Relaxed structures: In0.4375Ga0.5625As0.625Sb0.375/In0.5Al0.5As0.3125P0.6875 on InP(001)

Each layer is strained to the substrate's lattice, and an alloy is one quasirandom cell.

A superlattice of the two layers (Al14As22Ga12In22P15Sb11), relaxed in r2SCAN:
96
Lattice="8.3226 0 0 0 8.3226 0 0 0 35.0718" pbc="T T T"
Ga 4.143 4.215 0.596
In 4.105 8.285 0.65
In 0.003 4.173 0.714
In 0.101 0.009 0.769
Sb 2.222 4.124 2.329
Sb 6.087 4.106 2.302
As 2.156 0.085 2.378
Sb 6.212 0.051 2.413
Ga 2.222 2.014 3.88
In 2.207 6.35 3.946
Ga 6.078 2.113 3.972
In 6.102 6.198 4.076
Sb 0.007 2.125 5.322
As 4.133 2.049 5.48
Sb 0.039 6.179 5.602
As 4.107 6.277 5.724
Ga 4.086 4.105 6.921
Ga 4.163 0.058 7.03
Ga 0.114 4.064 7.043
In 8.279 0.081 7.179
As 2.126 4.038 8.407
As 2.204 0.11 8.501
Sb 6.233 4.139 8.469
As 6.085 0.016 8.599
Ga 2.135 2.097 9.901
In 2.116 6.212 9.896
Ga 6.192 2.015 9.995
Ga 6.186 6.306 10
As 0.031 2.039 11.226
As 4.135 2.141 11.345
As 8.249 6.299 11.358
As 4.217 6.172 11.468
Ga 4.173 4.107 12.783
In 8.297 4.119 12.805
In 4.106 0.046 12.921
In 0.091 0.065 12.957
Sb 2.193 4.07 14.442
Sb 6.116 4.045 14.482
As 2.126 0.121 14.607
Sb 6.233 0.092 14.647
Ga 2.204 2.048 16.12
In 2.21 6.3 16.058
Ga 6.103 2.124 16.234
In 6.105 6.175 16.206
Sb 0.016 2.182 17.603
As 4.131 2.076 17.705
Sb 0.046 6.132 17.719
As 4.104 6.237 17.845
Al 4.18 0.007 19.13
Al 4.13 4.142 19.142
In 8.303 0.014 19.299
Al 0.038 4.138 19.344
P 6.192 4.226 20.436
P 2.14 4.134 20.555
P 6.079 8.233 20.551
As 2.242 0.008 20.652
Al 6.134 6.202 21.815
Al 2.145 2.142 21.903
In 6.166 2.096 21.885
Al 2.18 6.16 21.884
As 8.305 6.238 23.052
As 0.097 2.068 23.222
P 4.177 6.12 23.23
As 4.052 2.177 23.411
Al 4.185 4.243 24.703
In 8.314 4.207 24.695
In 4.133 8.223 24.73
In 0.038 8.259 24.727
P 6.139 4.179 26.031
As 2.194 4.291 26.143
P 6.248 8.316 26.143
P 2.084 8.205 26.26
In 6.205 2.125 27.542
In 2.117 2.083 27.591
In 6.212 6.209 27.558
Al 2.107 6.254 27.605
P 0.096 6.13 28.872
P 8.306 2.194 28.994
P 4.063 6.243 28.981
P 4.181 2.087 29.101
Al 0.023 4.209 30.269
Al 4.143 4.202 30.28
Al 4.18 8.288 30.257
In 8.317 8.278 30.268
P 6.242 4.3 31.486
P 2.084 4.186 31.571
P 6.129 8.191 31.591
As 2.201 8.313 31.7
In 6.218 2.109 32.842
Al 2.103 2.17 32.882
Al 6.172 6.217 32.926
Al 2.14 6.165 32.953
As 0.097 2.08 34.249
As 8.321 6.26 34.215
As 4.065 2.187 34.312
P 4.153 6.145 34.269
